Relaxed structures: amorphous SiO2/HfO2 with an oxide layer of 75% W and 25% La

Each slab has the added oxide between SiO2 below and HfO2 above. Learned potentials melted, quenched and relaxed it. DFT then relaxed only its middle, for up to 12 steps.

A slab (Hf24La2O117Si24W6), relaxed in r2SCAN:
173
Lattice="10.5 0 0 0 10.5 0 0 0 30" pbc="T T F"
O 3.696 0.195 5.038
O 1.957 2.213 5.076
O 0.95 10.071 5.125
O 6.264 9.827 5.239
O 7.103 7.134 5.412
O 8.821 9.131 5.421
Si 2.177 0.62 5.499
O 6.562 4.452 5.506
O 9.173 5.46 5.502
O 1.336 4.87 5.593
O 0.394 7.495 5.753
Si 5.102 0.3 5.895
Si 2.313 3.588 5.942
O 3.919 3.954 5.851
Si 7.601 5.665 5.949
Si 7.304 8.705 5.867
Si 10.387 9.056 5.909
O 5.554 1.892 6.015
Si 0.138 5.901 6.103
Si 5.445 3.518 6.309
O 2.238 0.575 7.107
O 4.855 10.169 7.379
O 2.057 3.175 7.49
O 6.982 8.707 7.48
O 10.259 9.547 7.452
O 7.612 5.646 7.571
O 0.058 5.784 7.718
O 5.776 3.847 7.899
Si 1.889 1.726 8.174
Si 5.565 8.991 8.245
O 4.657 7.613 8.284
O 0.335 1.472 8.571
Si 6.919 4.729 8.703
Si 10.296 10.442 8.781
Si 0.266 5.968 9.336
O 2.777 1.634 9.525
O 8.877 10.399 9.496
O 7.698 3.603 9.578
O 6.249 5.801 9.683
Si 4.893 6.678 9.655
O 5.666 9.646 9.697
O 1.031 9.892 9.686
O 3.686 5.63 9.774
O 1.268 4.818 9.905
O 0.934 7.344 9.879
O 9.412 5.815 10.277
Si 0.719 8.721 10.745
Si 2.62 4.955 10.767
O 7.379 1.114 10.888
Si 7.507 2.679 10.92
Si 2.268 2.056 10.987
O 5.107 7.553 11.012
O 0.679 2.179 11.128
Si 8.515 10.21 11.124
O 9.719 8.911 11.24
Si 5.712 9.066 11.203
O 2.981 3.47 11.341
O 6.207 3.3 11.729
O 7.241 9.243 11.676
O 1.965 8.898 11.828
O 8.827 3.11 11.853
O 2.62 5.857 12.125
O 2.734 1.017 12.18
W 9.238 5.622 12.166
O 4.588 9.715 12.203
O 9.373 0.586 12.266
Si 10.031 2.047 12.275
Si 3.014 9.902 12.521
O 0.101 4.764 12.749
O 7.482 5.32 12.872
O 9.496 7.107 12.932
Si 6.271 4.28 12.987
O 4.841 4.944 13.278
Si 3.42 5.67 13.498
O 0.282 2.254 13.694
O 2.754 9.973 14.138
O 3.529 7.01 14.336
O 6.582 3.372 14.358
O 2.549 4.584 14.503
La 2.137 1.779 14.588
O 5.909 9.221 15.436
O 10.389 5.116 15.748
La 3.293 8.492 15.906
O 7.141 1.408 15.977
W 1.561 5.029 16.054
O 6.732 5.295 16.08
O 0.53 1.031 16.184
W 6.921 3.308 16.167
O 4.227 0.634 16.295
W 5.899 0.112 16.456
O 2.068 6.547 16.773
O 1.875 3.612 17.142
O 5.511 3.205 17.196
O 8.392 3.493 17.166
O 8.375 7.235 17.305
O 5.338 7.461 17.369
W 6.809 6.448 17.478
O 9.235 9.727 17.513
O 1.489 9.333 17.582
W 0.256 0.214 17.699
O 6.111 10.01 18.128
O 9.616 1.449 18.833
O 6.749 5.097 18.774
O 1.423 1.243 18.912
O 3.651 4.644 19.109
Hf 8.955 8.418 19.145
O 3.77 2.138 19.228
Hf 8.832 3.221 19.244
O 0.126 4.154 19.237
O 0.15 7.161 19.218
O 3.523 9.805 19.202
O 6.981 2.297 19.309
Hf 2.046 3.37 19.292
O 3.529 7.363 19.321
O 7.001 7.522 19.306
Hf 5.277 3.427 19.517
Hf 5.161 8.63 19.512
Hf 1.85 8.633 19.672
O 0.022 9.652 19.695
O 8.058 9.845 20.239
Hf 3.578 0.742 20.689
Hf 0.248 0.894 20.712
O 8.648 4.778 20.651
Hf 0.055 5.82 20.692
Hf 3.569 5.949 20.745
Hf 7.046 0.868 20.784
Hf 7.082 6.081 20.804
O 5.37 10.155 20.841
O 1.87 4.815 20.85
O 5.404 4.856 20.973
O 8.86 7.29 21.142
O 1.913 10.098 21.13
O 8.924 2.036 21.168
O 1.822 2.201 21.156
O 5.286 2.174 21.231
O 1.815 7.305 21.238
O 5.316 7.405 21.203
O 0.09 0.962 22.859
O 3.587 0.963 22.858
O 7.092 0.963 22.858
O 0.092 6.212 22.857
O 3.595 6.214 22.858
O 7.096 6.213 22.854
O 7.093 8.741 23.049
O 0.095 3.491 23.056
O 3.595 3.49 23.058
O 7.097 3.492 23.055
O 0.095 8.74 23.052
O 3.595 8.742 23.052
Hf 1.844 2.379 23.343
Hf 5.347 2.381 23.342
Hf 8.845 2.378 23.344
Hf 1.845 7.63 23.339
Hf 5.344 7.629 23.337
Hf 8.844 7.629 23.337
Hf 0.095 4.965 24.444
Hf 3.596 4.965 24.444
Hf 7.097 4.968 24.442
Hf 0.092 10.215 24.442
Hf 3.593 10.216 24.442
Hf 7.093 10.213 24.441
O 1.841 1.01 24.816
O 5.341 1.011 24.814
O 8.842 1.012 24.819
O 1.845 6.26 24.812
O 5.347 6.261 24.811
O 8.844 6.264 24.815
O 1.844 3.818 24.872
O 5.348 3.821 24.869
O 8.845 3.822 24.869
O 1.843 9.07 24.864
O 5.344 9.069 24.865
O 8.841 9.07 24.861

A slab (Hf24La2O117Si24W6), relaxed in r2SCAN:
173
Lattice="10.5 0 0 0 10.5 0 0 0 31" pbc="T T F"
O 8.274 3.358 5.435
O 6.327 1.685 5.516
O 5.627 4.313 5.75
O 10.084 5.055 5.844
O 4.597 10.316 5.876
O 1.891 0.118 5.975
Si 6.782 3.162 6.006
O 0.167 2.249 6.149
Si 9.652 3.538 6.291
O 1.067 7.062 6.297
O 9.02 7.674 6.316
O 9.786 10.264 6.276
Si 5.993 0.391 6.444
O 7.184 9.766 6.378
O 3.271 8.268 6.516
O 3.303 5.57 6.591
Si 3.222 9.884 6.596
Si 0.534 0.724 6.678
Si 10.114 6.482 6.654
Si 8.67 9.215 6.807
Si 4.653 4.762 7.016
Si 2.508 6.942 7.008
O 6.888 3.154 7.635
O 4.352 3.371 7.852
O 9.363 3.619 7.874
O 5.704 0.952 7.968
O 5.41 5.811 7.982
O 3.261 10.345 8.148
O 9.987 6.098 8.246
O 0.81 0.624 8.308
Si 5.638 2.513 8.441
O 8.748 9.251 8.428
O 2.224 7.022 8.601
Si 9.175 4.836 8.913
O 6.569 7.898 8.926
Si 2.168 0.381 9.198
O 7.698 5.417 9.177
Si 6.348 6.304 9.182
Si 7.705 8.863 9.577
O 2.683 1.707 9.968
O 5.754 2.669 10.039
Si 2.048 6.75 10.185
O 9.91 4.365 10.291
O 1.678 9.829 10.322
O 7.016 10.145 10.293
O 2.006 5.117 10.393
O 5.618 5.95 10.559
O 8.431 7.994 10.718
O 0.659 7.218 10.883
O 3.225 7.426 11.094
Si 0.728 4.527 11.231
Si 2.55 2.094 11.538
Si 5.522 2.637 11.645
O 5.035 9.154 11.711
O 1.26 3.064 11.816
Si 1.138 10.084 11.829
Si 6.361 10.11 11.783
O 3.94 2.729 12.011
Si 6.008 5.657 12.102
O 10.254 0.266 12.199
O 6.077 1.18 12.187
O 6.115 4.028 12.309
Si 4.186 7.899 12.304
Si 8.129 7.852 12.304
O 2.228 0.744 12.415
O 0.416 5.428 12.531
O 7.367 6.426 12.492
Si 0.454 7.114 12.576
O 1.329 8.688 12.642
O 7.347 9.226 12.753
O 4.863 6.522 12.88
O 9.511 7.676 13.062
O 3.609 8.552 13.715
O 8.936 3.182 13.884
La 0.173 1.525 14.061
O 1.151 6.968 14.216
W 2.036 8.468 14.694
O 1.062 9.917 14.941
O 7.334 5.329 15.181
W 7.995 3.617 15.322
O 2.17 1.929 15.525
O 6.676 2.543 15.464
O 6.706 8.046 15.683
O 9.056 1.093 15.889
O 2.588 8.116 16.319
O 4.248 0.08 16.613
W 6.922 6.617 16.61
O 9.173 3.621 16.729
W 3.38 1.629 16.794
O 5.12 6.091 16.786
O 4.441 3.07 17.005
O 8.713 6.541 17.23
W 8.91 0.676 17.608
O 9.248 9.415 17.673
La 4.41 8.397 17.833
O 6.958 4.673 17.911
Hf 4.984 4.633 18.288
O 0.301 6.1 18.313
O 3.044 6.323 18.267
O 6.6 7.504 18.29
O 7.386 1.169 18.443
O 2.585 1.466 18.355
Hf 9.032 4.736 18.446
O 10.184 1.479 18.499
Hf 9.544 7.785 18.877
O 2.967 3.958 19.124
W 1.818 5.422 19.203
O 0.373 4.003 19.41
O 0.686 8.241 19.828
O 5.317 3.111 19.893
O 8.523 6.175 19.859
O 5.155 5.716 20.016
O 8.411 3.545 20.051
O 5.016 8.467 20.088
O 8.213 8.676 20.131
Hf 3.173 2.211 20.372
Hf 6.639 7.25 20.418
Hf 6.972 2.018 20.458
O 4.093 0.54 20.574
Hf 10.302 2.381 20.561
O 2.079 6.013 20.832
O 8.857 1.017 20.894
O 1.473 1.593 21.007
O 6.504 0.428 21.528
Hf 5.211 4.484 21.686
Hf 1.13 7.75 21.7
Hf 4.767 9.625 21.703
Hf 8.774 5.049 21.828
Hf 8.306 9.813 21.786
O 6.841 5.839 21.892
O 3.537 3.377 21.995
O 10.209 6.302 21.987
O 6.683 3.209 22.144
O 9.952 3.412 22.208
O 3.055 8.522 22.183
O 6.613 8.513 22.175
O 10.081 8.902 22.253
O 1.382 4.63 23.869
O 4.884 4.634 23.87
O 8.375 4.635 23.871
O 1.382 9.879 23.864
O 4.883 9.883 23.866
O 8.374 9.883 23.866
O 1.385 2.104 24.06
O 4.887 2.106 24.066
O 8.385 2.107 24.064
O 1.385 7.353 24.062
O 4.885 7.355 24.066
O 8.383 7.356 24.064
Hf 3.136 8.468 24.349
Hf 10.135 8.467 24.348
Hf 3.135 3.219 24.351
Hf 6.635 3.224 24.355
Hf 10.135 3.219 24.352
Hf 6.634 8.473 24.352
Hf 1.385 0.632 25.447
Hf 8.384 0.634 25.45
Hf 4.886 0.633 25.451
Hf 1.385 5.882 25.452
Hf 4.886 5.883 25.456
Hf 8.383 5.885 25.455
O 3.135 4.588 25.825
O 6.633 4.59 25.833
O 10.133 4.589 25.823
O 3.134 9.838 25.82
O 6.633 9.839 25.827
O 10.132 9.838 25.817
O 3.134 1.778 25.877
O 6.636 1.781 25.878
O 10.136 1.779 25.877
O 3.134 7.03 25.879
O 6.636 7.032 25.88
O 10.136 7.03 25.877

A slab (Hf24La2O117Si24W6), relaxed in r2SCAN:
173
Lattice="10.5 0 0 0 10.5 0 0 0 31" pbc="T T F"
O 10.432 10.447 5.343
O 2.629 0.649 5.444
O 0.204 5.222 5.441
O 7.85 9.579 5.467
O 0.784 2.546 5.622
O 2.8 4.302 5.561
O 8.093 5.905 5.633
O 5.471 4.987 5.673
O 6.049 7.687 5.826
O 9.876 7.841 5.795
O 5.212 10.276 5.84
Si 1.084 0.961 5.925
Si 1.238 4.073 6.023
Si 9.383 9.387 6.037
Si 6.55 6.152 6.14
Si 9.622 6.257 6.142
O 4.524 2.376 6.157
Si 6.425 9.243 6.224
Si 4.026 0.804 6.313
Si 4.257 4.004 6.256
O 1.032 0.646 7.513
O 1.184 4.244 7.635
O 9.28 9.691 7.642
O 6.723 6.075 7.734
O 3.598 0.367 7.846
O 4.113 4.438 7.814
O 9.85 6.064 7.761
O 6.734 9.429 7.827
Si 2.177 0.593 8.635
Si 8.024 10.09 8.59
O 7.815 1.216 8.681
Si 0.467 5.274 8.655
O 5.628 2.714 8.96
Si 4.76 4.033 9.212
Si 6.173 6.503 9.221
O 9.995 4.063 9.264
O 4.894 7.56 9.403
O 1.883 9.746 9.478
O 2.143 1.887 9.572
Si 6.953 2.142 9.727
O 5.676 5.14 9.877
O 1.24 5.749 9.992
O 8.313 9.476 10.026
O 3.621 3.898 10.293
O 7.321 6.91 10.294
O 7.832 3.324 10.379
Si 9.414 3.519 10.637
O 4.785 9.897 10.604
Si 2.771 2.668 10.841
Si 4.453 8.334 10.788
O 6.42 1.307 11.002
Si 1.543 9.304 10.987
O 10.006 2.073 11.099
O 0.106 8.526 11.09
O 2.88 8.361 11.374
Si 9.102 9.134 11.39
Si 1.007 5.021 11.522
Si 5.067 0.672 11.566
O 3.792 1.66 11.587
O 1.671 3.496 11.677
O 9.899 4.668 11.71
O 1.3 0.185 11.849
Si 7.003 7.172 11.882
O 5.403 7.638 11.954
Si 10.431 1.019 12.249
O 8.117 8.252 12.291
O 9.242 10.446 12.282
O 1.604 5.99 12.608
O 7.273 6.028 12.985
O 5.346 0.144 13.07
O 10.436 1.628 13.731
O 6.542 3.918 14.061
La 2.978 6.79 14.121
O 2.68 0.304 14.363
O 4.368 2.406 14.352
W 8.05 5.259 14.541
O 9.097 3.748 14.642
W 4.321 10.437 14.63
O 4.301 8.66 14.773
O 9.465 6.365 14.89
O 4.499 5.282 15.205
O 1.291 3.269 15.283
W 5.233 3.581 15.281
W 10.197 2.368 15.448
O 1.299 8.547 15.642
O 7.181 5.513 15.992
O 1.884 5.905 15.968
O 5.047 0.484 16.176
O 0.689 0.869 16.241
O 8.624 1.633 16.213
O 6.831 8.178 16.156
O 6.467 2.792 16.421
Hf 0.232 6.979 16.506
O 9.585 9.353 16.599
O 3.793 3.415 16.922
W 1.217 9.829 17.049
O 10.247 3.298 17.11
Hf 1.806 4.192 17.072
O 2.967 10 17.147
W 7.989 8.844 17.255
Si 7.363 1.74 17.355
O 7.192 0.056 17.518
O 8.94 7.108 17.502
La 4.818 6.586 17.659
O 0.369 5.567 18.011
O 1.164 8.104 18.105
Hf 4.655 0.159 18.205
O 5.82 1.856 18.469
O 5.694 4.795 18.565
O 3.1 5.14 18.632
O 4.954 8.714 18.564
O 8.158 2.173 18.756
O 0.943 10.453 18.844
O 1.398 3.282 18.933
O 3.334 1.47 18.96
Hf 4.34 3.329 18.975
O 7.727 8.406 19.039
Hf 9.789 3.484 19.111
O 8.223 4.814 19.303
Hf 9.348 6.597 19.467
Hf 1.528 8.614 20.146
O 5.432 0.056 20.212
Hf 1.657 1.549 20.237
O 5.479 6.826 20.205
Hf 1.875 5.037 20.299
Hf 6.793 1.511 20.384
O 10.43 5.078 20.393
Hf 6.592 5.188 20.435
Hf 6.259 8.674 20.354
O 10.264 2.132 20.469
O 10.275 8.027 20.483
O 5.765 3.285 20.647
O 2.536 6.932 20.66
O 2.991 3.328 20.782
O 2.487 10.249 20.904
O 7.912 10.415 20.879
O 8.021 6.736 20.998
O 6.723 8.625 22.333
O 1.702 5.058 22.438
O 1.619 1.588 22.483
O 6.816 5.133 22.493
O 1.597 8.494 22.538
O 6.916 1.617 22.627
O 4.182 5.12 22.629
O 4.104 8.582 22.57
O 4.121 1.464 22.715
Hf 3.281 3.328 22.857
O 9.376 4.821 22.919
Hf 3.075 6.783 22.875
Hf 2.993 10.279 22.939
Hf 8.108 10.277 22.863
Hf 8.317 6.647 23.046
O 9.352 8.673 23.09
O 9.427 1.188 23.515
Hf 8.229 3.126 24.005
Hf 5.591 8.555 23.984
Hf 0.455 5.006 24.103
Hf 5.711 5.256 24.138
Hf 0.513 8.348 24.141
Hf 5.643 1.369 24.237
Hf 0.688 1.669 24.236
O 4.868 3.333 24.307
O 1.952 3.332 24.382
O 1.761 6.758 24.445
O 6.94 7.085 24.42
O 6.887 10.092 24.433
O 4.448 6.873 24.473
O 4.337 10.216 24.546
O 9.821 6.699 24.564
O 1.36 10.243 24.589
O 10.039 3.278 24.945
O 7.4 4.612 24.924
O 7.169 2.059 25.244

A slab (Hf24La2O117Si24W6), relaxed in r2SCAN:
173
Lattice="10.5 0 0 0 10.5 0 0 0 31" pbc="T T F"
O 8.019 7.15 5.495
O 6.321 9.27 5.601
O 5.318 6.712 5.747
O 4.869 4.063 5.888
O 8.17 0.663 5.95
O 5.598 1.404 6.122
O 0.346 6.641 6.142
Si 6.573 7.713 6.073
O 3.066 2.214 6.3
Si 6.651 0.181 6.387
O 2.818 5.676 6.394
O 0.367 1.914 6.539
Si 4.449 5.534 6.488
Si 9.285 6.987 6.534
Si 4.62 2.615 6.62
O 8.524 3.012 6.72
Si 9.27 1.555 6.816
O 1.88 10.378 6.866
Si 1.857 1.486 7.098
Si 1.638 6.504 7.144
O 9.398 8.479 7.186
O 8.886 5.684 7.416
O 2.342 7.92 7.464
O 6.735 7.722 7.693
Si 8.494 4.187 7.832
O 6.513 10.289 7.985
O 9.37 0.597 8.139
O 4.791 5.529 8.083
Si 1.972 9.331 8.099
O 4.869 2.918 8.222
Si 9.541 9.507 8.442
O 7.057 4.287 8.533
O 1.124 5.967 8.611
O 2.27 1.735 8.685
Si 6.81 8.898 8.803
O 9.59 3.572 8.86
Si 5.484 4.293 8.877
O 0.569 9.319 8.935
O 3.149 9.835 9.091
O 8.32 9.063 9.428
Si 2.829 0.765 9.862
O 5.814 8.355 9.947
Si 1.349 5.949 10.219
Si 9.558 3.944 10.478
O 5.441 4.472 10.484
O 4.147 1.351 10.572
O 1.478 7.496 10.703
O 0.065 5.162 10.792
O 6.598 2.216 10.877
O 8.09 4.513 10.874
O 2.637 5.185 10.933
O 1.731 0.597 11.015
Si 6.707 3.815 11.275
O 9.815 2.69 11.448
Si 5.445 1.227 11.5
Si 5.361 8.671 11.456
O 3.781 8.414 11.65
O 5.855 10.186 11.667
Si 2.253 7.993 12.052
Si 1.241 0.253 12.522
Si 2.924 5.337 12.545
O 10.138 0.418 12.612
O 6.115 7.734 12.59
O 1.568 9.207 12.813
Si 9.549 1.905 12.868
O 6.641 3.936 12.902
O 5.282 1.748 13.035
O 4.475 5.591 12.951
O 2.165 6.689 13.015
O 7.975 1.702 13.21
O 2.316 4.082 13.37
O 1.939 1.259 13.576
Si 6.614 2.469 13.622
O 10.288 2.635 14.092
W 5.398 6.831 14.082
W 1.754 2.868 14.642
O 4.115 7.765 14.622
O 6.567 2.503 15.22
O 5.572 5.258 15.262
O 6.732 7.357 15.394
O 3.134 2.477 15.566
O 0.969 3.865 15.975
O 7.13 0.025 16.455
O 0.851 8.722 16.509
O 3.769 9.962 16.53
W 6.765 5.727 16.634
W 7.186 1.761 16.807
O 7.676 4.178 16.766
O 0.866 0.933 17.123
O 8.255 6.771 17.248
Hf 7.546 8.705 17.537
La 9.989 4.294 17.605
O 8.742 2.011 17.673
O 2.93 7.545 17.825
O 9.184 9.68 17.81
W 0.525 9.828 17.773
O 5.879 1.985 17.916
O 5.71 5.892 17.998
O 5.613 8.563 18.01
W 3.806 9.1 18.001
O 2.187 9.841 18.813
La 2.235 1.731 19.371
O 0.127 3.093 19.424
O 4.378 0.167 19.516
O 7.641 8.263 19.529
O 0.342 5.698 19.571
O 0.373 8.236 19.554
O 0.116 0.409 19.697
O 4.139 2.948 19.698
O 7.438 0.464 19.766
O 7.434 3.011 19.801
O 3.889 5.72 19.876
O 7.556 5.783 19.895
Hf 2.204 7.024 20.017
O 3.963 8.143 19.96
Hf 5.754 1.802 20.1
Hf 9.087 1.77 20.082
Hf 5.668 6.898 20.055
Hf 9.234 7.026 20.176
Hf 0.447 4.34 21.242
O 2.118 3.255 21.276
Hf 3.91 4.266 21.264
Hf 7.447 4.347 21.337
Hf 0.488 9.648 21.261
Hf 7.473 9.628 21.28
Hf 3.957 9.657 21.31
O 5.84 8.444 21.419
O 2.117 8.427 21.479
O 9.223 8.488 21.547
O 2.257 0.445 21.615
O 5.71 3.22 21.625
O 9.229 3.217 21.558
O 5.666 0.496 21.748
O 5.707 5.747 21.715
O 2.062 5.778 21.679
O 9.159 0.537 21.756
O 9.288 5.777 21.762
O 0.447 4.614 23.404
O 3.942 4.616 23.407
O 7.452 4.618 23.407
O 0.442 9.865 23.399
O 3.952 9.866 23.4
O 7.447 9.868 23.399
O 0.451 1.893 23.587
O 3.945 1.894 23.593
O 7.448 1.893 23.593
O 0.448 7.14 23.597
O 3.947 7.142 23.595
O 7.445 7.142 23.595
Hf 2.197 0.776 23.878
Hf 5.697 0.777 23.881
Hf 9.199 0.774 23.88
Hf 2.197 6.023 23.89
Hf 5.696 6.026 23.887
Hf 9.197 6.024 23.89
Hf 0.45 3.358 24.985
Hf 3.946 3.359 24.988
Hf 7.45 3.359 24.986
Hf 0.447 8.609 24.984
Hf 3.948 8.611 24.984
Hf 7.447 8.613 24.984
O 2.195 9.9 25.346
O 2.197 2.206 25.413
O 5.697 2.212 25.409
O 9.201 2.209 25.406
O 2.193 4.649 25.363
O 5.697 4.652 25.358
O 9.202 4.652 25.364
O 2.199 7.46 25.416
O 5.696 7.463 25.413
O 9.195 7.462 25.412
O 5.699 9.905 25.356
O 9.196 9.903 25.355

A slab (Hf24La2O117Si24W6), relaxed in r2SCAN:
173
Lattice="10.5 0 0 0 10.5 0 0 0 31" pbc="T T F"
O 5.676 0.878 5.431
O 5.989 3.707 5.563
O 4.788 8.552 5.646
O 7.83 5.786 5.838
O 5.156 6.067 6.193
Si 5.198 10.013 6.25
Si 5.959 2.256 6.313
Si 6.423 5.077 6.339
O -0.001 6.681 6.285
O 2.629 6.923 6.325
Si 4.192 7.309 6.553
O 2.158 2.069 6.707
O 1.403 4.589 6.702
Si 8.938 6.659 6.693
O 8.448 8.192 6.686
O 8.978 0.225 6.921
O 7.445 2.252 6.936
O 3.774 10.405 6.919
Si 1.363 6.176 7.025
O 10.113 2.678 7.229
O 6.44 9.789 7.271
O 4.737 2.256 7.413
Si 1.163 3.161 7.389
Si 3.377 1.341 7.503
Si 8.837 1.728 7.533
Si 8.029 9.513 7.479
O 6.666 4.734 7.933
O 8.926 6.031 8.204
O 4.245 7.67 8.15
O 1.363 6.406 8.653
O 6.693 7.176 8.774
O 1.645 3.34 8.944
Si 7.486 5.762 8.887
O 2.813 1.052 9
O 8.643 1.626 9.141
O 8.263 9.516 9.089
Si 5.213 7.354 9.391
Si 2.376 2.318 9.915
Si 8.585 0.242 10.086
Si 1.081 6.773 10.217
O 4.639 6.166 10.322
O 7.716 5.407 10.44
O 5.502 8.656 10.37
O 3.738 2.876 10.55
O 1.231 8.387 10.56
O 10.088 6.441 10.736
O 9.976 10.392 10.891
O 7.364 0.044 11.143
O 1.28 2.081 11.064
O 2.139 5.921 11.087
Si 8.595 6.457 11.347
O 7.91 7.916 11.34
Si 6.694 9.039 11.432
Si 0.6 9.456 11.594
Si 3.67 6.019 11.656
Si 4.122 3.039 12.106
O 5.592 2.37 12.292
O 1.716 10.41 12.312
O 4.069 4.618 12.411
Si 1.595 1.526 12.541
O 3.794 7.236 12.669
O 8.624 5.896 12.851
O 10.499 8.649 12.939
O 6.15 9.074 12.931
O 3.022 2.176 12.997
O 8.244 2.585 13.085
O 0.347 1.842 13.507
Si 6.677 2.357 13.48
Si 9.545 2.602 14.112
O 6.134 3.661 14.344
O 9.941 4.15 14.344
Si 9.112 5.523 14.324
La 4.606 8.431 14.324
O 6.595 1.072 14.439
O 10.196 6.676 14.803
W 0.24 8.418 14.767
O 2.135 5.061 14.897
O 1.928 8.833 14.863
O 5.33 6.277 15.003
O 7.831 5.48 15.285
O 9.492 9.614 15.254
O 9.099 1.894 15.482
Hf 7.871 0.305 15.715
W 6.071 4.835 15.727
O 6.523 9.347 16.11
O 2.403 2.549 16.222
W 2.42 4.372 16.418
O 4.416 4.307 16.468
O 0.485 8.173 16.936
O 6.96 3.622 16.956
O 8.807 6.643 17.314
O 1.024 0.175 17.374
O 4.418 0.599 17.442
O 0.888 4.552 17.361
O 6.168 6.203 17.478
O 2.922 5.989 17.588
O 7.442 0.799 17.663
O 4.534 8.185 17.667
Hf 2.651 1.297 17.781
Hf 5.814 9.803 17.876
W 4.434 6.45 18.391
W 0.922 9.112 18.385
Hf 7.697 2.674 18.465
W 7.727 6.556 18.615
O 6.887 8.232 18.983
O 2.546 2.713 19.147
O 7.78 4.768 19.163
O 2.483 10.102 19.226
O 4.989 4.964 19.271
O 1.584 7.706 19.43
O 9.986 9.441 19.42
O 9.511 2.768 19.456
La 0.182 5.042 19.547
O 9.15 6.907 19.845
O 6.286 2.622 19.88
O 4.214 7.278 20.058
O 5.868 10.219 20.053
O 2.434 5.211 20.432
O 6.666 6.472 20.768
Hf 6.28 4.56 20.924
Hf 2.669 3.206 21.031
Hf 6.017 8.322 20.95
Hf 2.6 0.005 21.193
O 1.141 1.357 21.218
Hf 9.78 8.226 21.156
O 8.072 1.079 21.349
Hf 6.108 1.202 21.303
O 3.974 1.46 21.321
Hf 2.388 6.974 21.279
Hf 9.709 2.173 21.353
O 0.496 6.643 21.55
O 0.712 3.74 21.656
O 7.962 3.748 21.737
O 4.487 3.962 21.733
O 7.883 8.782 21.71
O 1.115 9.09 21.716
O 4.186 9.028 21.76
O 2.627 0.054 23.327
O 6.127 0.057 23.328
O 9.62 0.059 23.328
O 2.628 5.303 23.326
O 6.126 5.307 23.326
O 9.619 5.307 23.327
O 2.632 2.778 23.518
O 6.132 2.78 23.524
O 9.631 2.782 23.524
O 2.633 8.028 23.52
O 6.133 8.031 23.524
O 9.63 8.032 23.524
Hf 0.882 3.894 23.811
Hf 4.382 3.895 23.811
Hf 7.88 3.897 23.814
Hf 0.882 9.144 23.811
Hf 4.383 9.145 23.812
Hf 7.881 9.148 23.815
Hf 2.632 1.308 24.911
Hf 6.132 1.31 24.914
Hf 9.631 1.311 24.913
Hf 2.632 6.558 24.909
Hf 6.132 6.558 24.913
Hf 9.631 6.561 24.912
O 0.878 0.015 25.281
O 4.382 0.015 25.283
O 7.877 0.018 25.288
O 0.884 2.456 25.337
O 4.38 2.457 25.338
O 7.883 2.46 25.339
O 0.878 5.265 25.279
O 4.381 5.264 25.282
O 7.877 5.267 25.286
O 0.884 7.706 25.337
O 4.381 7.706 25.338
O 7.883 7.709 25.34
